Relaxed structures: ZrSSe on PtSSe

In the stack, the two sheets are strained by up to about 3% to share a cell.

The stack (Pt13S25Se25Zr12), relaxed in r2SCAN+rVV10:
75
Lattice="12.9717 0 0 -6.4858 11.2338 0 0 0 23.0176" pbc="T T F"
S 7.487 0.286 6.995
S 3.99 1.152 6.995
S 0.496 2.015 6.996
S 9.978 2.882 6.994
S 6.485 3.745 6.995
S 2.989 4.607 6.995
S -0.498 5.476 6.994
S 8.98 6.342 6.996
S 5.488 7.2 6.996
S 1.995 8.064 6.995
S -1.495 8.928 6.995
S -4.99 9.796 6.997
S 4.493 10.657 6.996
Pt 0 0 8.226
Pt 9.481 0.863 8.222
Pt 5.986 1.727 8.219
Pt 2.492 2.592 8.224
Pt -0.999 3.458 8.224
Pt 8.481 4.323 8.22
Pt 4.987 5.185 8.222
Pt 1.496 6.048 8.224
Pt -1.996 6.915 8.224
Pt 7.484 7.779 8.226
Pt 3.992 8.64 8.225
Pt 0.501 9.505 8.223
Pt -2.993 10.37 8.225
Se 1.997 0.573 9.586
Se 11.477 1.446 9.583
Se 7.984 2.307 9.57
Se 4.488 3.164 9.575
Se 0.996 4.034 9.586
Se -2.497 4.902 9.58
Se 6.979 5.761 9.577
Se 3.488 6.623 9.584
Se 0.001 7.489 9.587
Se -3.492 8.353 9.587
Se 5.985 9.219 9.588
Se 2.498 10.082 9.582
Se -0.993 10.942 9.578
Se 4.628 0.174 13.019
Se 11.118 0.165 13.013
Se 1.39 2.044 13.011
Se 7.876 2.039 13.029
Se -1.849 3.91 13.015
Se 4.635 3.921 13.021
Se 1.391 5.789 13.01
Se 7.883 5.787 13.02
Se -1.852 7.658 13.01
Se 4.636 7.66 13.011
Se -5.095 9.532 13.008
Se 1.386 9.529 13.014
Zr 0.31 0.17 14.63
Zr 6.796 0.169 14.633
Zr 3.553 2.042 14.632
Zr 10.04 2.044 14.632
Zr 0.31 3.915 14.632
Zr 6.795 3.915 14.633
Zr -2.934 5.787 14.632
Zr 3.552 5.787 14.633
Zr 0.311 7.66 14.633
Zr 6.795 7.66 14.63
Zr -2.933 9.531 14.631
Zr 3.553 9.532 14.631
S 2.47 0.17 16.013
S 8.958 0.168 16.014
S -0.769 2.04 16.014
S 5.715 2.041 16.014
S 2.473 3.915 16.014
S 8.961 3.914 16.014
S -0.771 5.787 16.013
S 5.716 5.788 16.014
S -4.011 7.66 16.014
S 2.474 7.658 16.013
S -0.77 9.53 16.014
S 5.718 9.531 16.014
